Relaxed structures from a DFT study of Al(NMe2)3 adsorbed on bare anatase TiO2(101)

They can include metastable forms and reference structures, such as a clean host or a free molecule. Learned potentials proposed many of the starting structures, and made any amorphous part.

A slab (AlC6H18N3O96Ti48), relaxed in r2SCAN+rVV10 with the first 36 atoms held:
172
Lattice="11.3252 0 0 0 10.2475 0 0 0 37" pbc="T T F"
O 3.773 1.525 5
O 7.548 1.525 5
O 11.323 1.525 5
O 1.885 6.649 5
O 5.661 6.649 5
O 9.436 6.649 5
O 1.886 3.627 5.66
O 5.661 3.627 5.66
O 9.436 3.627 5.66
O 3.773 8.751 5.66
O 7.548 8.751 5.66
O 11.323 8.751 5.66
Ti 3.774 3.12 5.878
Ti 7.549 3.12 5.878
Ti 11.324 3.12 5.878
Ti 1.886 8.243 5.878
Ti 5.661 8.243 5.878
Ti 9.436 8.243 5.878
Ti 3.773 0.345 6.408
Ti 7.548 0.345 6.408
Ti 11.323 0.345 6.408
O 3.773 5.083 6.402
O 7.548 5.083 6.402
O 11.323 5.083 6.402
Ti 1.885 5.469 6.408
Ti 5.66 5.469 6.408
Ti 9.435 5.469 6.408
O 1.886 10.207 6.402
O 5.661 10.207 6.402
O 9.436 10.207 6.402
O 3.773 2.171 7.378
O 7.549 2.171 7.378
O 11.324 2.171 7.378
O 1.886 7.295 7.378
O 5.661 7.295 7.378
O 9.436 7.295 7.378
O 3.775 10.168 8.449
O 7.547 10.168 8.449
O 1.887 5.035 8.458
O 5.661 5.038 8.458
O 9.435 5.035 8.459
O 11.324 10.17 8.451
Ti 3.776 1.674 9.32
Ti 7.547 1.674 9.32
Ti 11.324 1.676 9.315
Ti 1.887 6.78 9.311
Ti 5.661 6.793 9.323
Ti 9.436 6.78 9.311
O 1.888 2.072 9.371
O 5.661 2.075 9.374
O 9.435 2.072 9.371
O 3.772 7.19 9.371
O 7.551 7.19 9.371
O 11.324 7.191 9.373
O 11.324 3.565 9.949
O 1.886 8.69 9.932
O 5.661 8.689 9.932
O 9.436 8.69 9.932
O 3.775 3.564 9.96
O 7.548 3.564 9.96
Ti 1.886 3.938 10.023
Ti 9.436 3.938 10.023
Ti 5.661 3.958 10.005
Ti 3.77 9.072 9.982
Ti 7.553 9.072 9.982
Ti 11.324 9.07 9.986
O -0.001 0.627 10.846
O 3.772 0.612 10.842
O 7.551 0.612 10.842
O 1.886 5.73 10.845
O 5.661 5.74 10.85
O 9.436 5.73 10.845
O -0.001 8.678 11.939
O 1.872 3.519 11.991
O 5.662 3.546 11.982
O 9.451 3.519 11.991
O 3.781 8.662 11.95
O 7.542 8.662 11.951
Ti -0.001 0.235 12.792
Ti 3.779 0.204 12.799
Ti 7.544 0.204 12.799
Ti 1.89 5.301 12.787
Ti 5.662 5.326 12.825
Ti 9.433 5.301 12.787
O 1.888 0.601 12.878
O 5.662 0.581 12.873
O 9.435 0.602 12.877
O -0.001 5.697 12.865
O 3.778 5.709 12.853
O 7.546 5.709 12.853
O 3.788 2.079 13.424
O 7.535 2.079 13.425
O 1.886 7.207 13.401
O 5.662 7.202 13.446
O 9.437 7.207 13.402
Ti -0.001 7.591 13.437
Ti 5.662 2.487 13.508
Ti 3.766 7.6 13.467
Ti 7.558 7.601 13.467
O -0.001 2.068 13.555
Ti 1.906 2.456 13.589
Ti 9.418 2.456 13.589
O 1.932 4.263 14.349
O 9.391 4.262 14.35
O 3.769 9.356 14.342
O 7.555 9.356 14.342
O 11.324 9.374 14.315
O 5.662 4.246 14.386
O 3.749 7.116 15.425
O 7.573 7.116 15.425
O 0.002 7.177 15.381
O 5.662 2.004 15.46
O 2.062 2.053 15.518
O 9.264 2.053 15.519
O -0.001 4.399 16.122
Ti 1.83 3.864 16.319
Ti 9.494 3.864 16.318
Ti 0 8.997 16.282
O 5.662 9.339 16.35
Ti 5.662 3.839 16.425
Ti 3.796 8.943 16.364
Ti 7.528 8.942 16.365
O 1.903 9.404 16.376
O 9.421 9.404 16.378
O 3.756 4.201 16.503
O 7.568 4.2 16.504
Ti 0.001 6.224 16.887
Ti 3.755 6.17 16.928
Ti 7.569 6.17 16.928
Ti 5.662 1.06 16.961
O 0 0.562 17.073
Ti 1.928 0.978 17.09
Ti 9.395 0.977 17.092
O 5.662 5.688 17.129
O 9.454 5.714 17.148
O 3.808 0.529 17.221
O 7.516 0.529 17.223
O 1.869 5.713 17.152
O 1.344 2.804 17.73
O 9.979 2.805 17.733
O 0 7.854 17.727
O 5.662 2.648 17.842
O 3.784 7.787 17.791
O 7.54 7.787 17.791
Al -0.001 2.084 18.908
H 11.173 4.922 19.086
H 1.023 9.12 19.135
H 10.322 9.122 19.138
N 1.651 0.904 19.195
N 9.679 0.901 19.196
H 2.726 2.691 19.601
H 8.582 2.678 19.592
H 2.684 9.365 19.669
H 8.659 9.355 19.672
C 1.669 9.776 19.71
C 9.671 9.773 19.712
H 3.662 1.192 19.794
H 7.676 1.167 19.83
C 2.68 1.658 19.934
C 8.653 1.652 19.943
C 0.005 4.671 20.142
N 11.319 3.246 20.306
H 0.953 5.142 20.455
H 10.521 5.168 20.703
H 1.343 9.756 20.757
H 9.998 9.758 20.76
H 2.453 1.651 21.005
H 8.902 1.67 21.009
C 0.054 2.854 21.687
H 0.046 1.763 21.779
H 0.964 3.218 22.194
H 10.523 3.238 22.268

A slab (AlC6H18N3O96Ti48), relaxed in r2SCAN+rVV10 with the first 36 atoms held:
172
Lattice="11.3252 0 0 0 10.2475 0 0 0 37" pbc="T T F"
O 3.773 1.525 5
O 7.548 1.525 5
O 11.323 1.525 5
O 1.885 6.649 5
O 5.661 6.649 5
O 9.436 6.649 5
O 1.886 3.627 5.66
O 5.661 3.627 5.66
O 9.436 3.627 5.66
O 3.773 8.751 5.66
O 7.548 8.751 5.66
O 11.323 8.751 5.66
Ti 3.774 3.12 5.878
Ti 7.549 3.12 5.878
Ti 11.324 3.12 5.878
Ti 1.886 8.243 5.878
Ti 5.661 8.243 5.878
Ti 9.436 8.243 5.878
Ti 3.773 0.345 6.408
Ti 7.548 0.345 6.408
Ti 11.323 0.345 6.408
O 3.773 5.083 6.402
O 7.548 5.083 6.402
O 11.323 5.083 6.402
Ti 1.885 5.469 6.408
Ti 5.66 5.469 6.408
Ti 9.435 5.469 6.408
O 1.886 10.207 6.402
O 5.661 10.207 6.402
O 9.436 10.207 6.402
O 3.773 2.171 7.378
O 7.549 2.171 7.378
O 11.324 2.171 7.378
O 1.886 7.295 7.378
O 5.661 7.295 7.378
O 9.436 7.295 7.378
O 1.888 5.043 8.447
O 11.323 10.165 8.446
O 5.664 5.038 8.466
O 9.433 5.04 8.451
O 3.773 10.162 8.463
O 7.546 10.166 8.454
Ti 3.78 1.65 9.316
Ti 7.548 1.673 9.32
Ti 11.32 1.675 9.318
Ti 1.889 6.807 9.308
Ti 5.658 6.769 9.309
Ti 9.431 6.798 9.32
O 1.888 2.068 9.367
O 5.663 2.068 9.376
O 9.436 2.073 9.37
O -0.001 7.194 9.367
O 3.774 7.192 9.377
O 7.543 7.192 9.376
O -0.001 3.565 9.944
O 3.776 3.565 9.939
O 1.886 8.688 9.943
O 5.659 8.69 9.945
O 9.433 8.69 9.939
O 7.549 3.564 9.954
Ti 1.895 3.937 9.974
Ti 5.657 3.929 10.048
Ti 9.435 3.955 9.992
Ti 3.783 9.066 10.035
Ti 7.537 9.073 9.994
Ti 11.321 9.075 9.982
O 7.543 0.618 10.848
O 11.321 0.612 10.836
O 1.887 5.737 10.839
O 9.435 5.739 10.841
O 3.788 0.619 10.855
O 5.647 5.735 10.854
O 1.912 3.531 11.942
O 11.323 8.663 11.949
O 5.657 3.528 12.004
O 9.431 3.545 11.966
O 3.772 8.663 11.988
O 7.541 8.671 11.959
Ti 3.788 0.175 12.813
Ti 7.551 0.211 12.805
Ti 11.316 0.205 12.799
O 1.892 0.587 12.849
Ti 5.655 5.288 12.78
Ti 9.426 5.33 12.811
Ti 1.885 5.357 12.752
O 5.666 0.594 12.9
O 9.435 0.587 12.864
O 3.768 5.696 12.896
O 7.541 5.711 12.852
O 11.319 5.713 12.851
O 11.323 2.084 13.391
Ti 1.894 2.452 13.441
O 1.88 7.199 13.437
O 5.656 7.207 13.431
O 9.429 7.21 13.408
O 3.775 2.074 13.503
O 7.559 2.076 13.464
Ti 9.437 2.49 13.49
Ti 7.529 7.597 13.474
Ti 11.313 7.609 13.468
Ti 3.786 7.575 13.584
Ti 5.665 2.429 13.657
O 1.834 4.234 14.313
O 0 9.37 14.338
O 5.686 4.271 14.373
O 9.418 4.253 14.363
O 3.785 9.384 14.366
O 7.547 9.363 14.351
O 1.799 2.003 15.427
O 9.511 2.019 15.432
O 7.562 7.131 15.411
O 11.275 7.139 15.416
O 3.782 7.163 15.476
O 5.729 2.07 15.552
Ti 1.908 3.932 16.206
O 3.758 4.311 16.225
Ti 5.66 3.83 16.284
O 1.884 9.401 16.327
Ti 9.43 3.821 16.407
O 11.323 4.192 16.432
Ti 0.01 8.95 16.381
Ti 3.78 8.917 16.362
Ti 7.549 9.011 16.351
O 9.475 9.345 16.393
O 5.645 9.377 16.447
O 7.532 4.19 16.477
Ti 1.88 1.037 16.903
Ti 9.455 1.052 16.92
Ti 7.541 6.213 16.92
Ti 11.296 6.177 16.904
O 7.609 0.599 17.021
O 1.852 5.697 17.017
O 5.675 5.723 17.106
Ti 3.793 6.14 17.132
O 3.722 0.523 17.23
O 0.042 0.559 17.224
O 9.429 5.675 17.152
Ti 5.608 0.935 17.341
O 9.434 2.646 17.82
O 2.215 2.751 17.787
O 0.046 7.771 17.793
O 3.707 7.819 17.841
O 7.555 7.816 17.78
O 5.206 2.848 17.892
Al 3.672 3.175 18.784
N 5.949 0.45 19.132
N 3.682 5.092 19.064
H 7.433 1.925 19.347
H 1.579 5.017 19.357
H 4.391 9.315 19.39
H 5.762 5.088 19.492
H 7.943 0.28 19.776
C 7.103 0.993 19.808
C 2.46 5.468 19.814
H 2.329 6.555 19.828
H 1.552 1.51 19.905
C 4.842 5.526 19.878
H 4.942 6.616 19.858
H 5.985 8.752 19.911
C 5.318 9.624 19.865
N 3.441 2.322 20.35
C 2.272 1.565 20.727
H 2.524 5.104 20.844
H 6.876 1.188 20.863
H 4.716 5.215 20.919
H 5.1 9.944 20.891
H 2.526 0.534 21.024
H 5.272 2.96 21.161
C 4.341 2.477 21.467
H 1.743 2.02 21.581
H 4.612 1.508 21.914
H 3.902 3.08 22.282
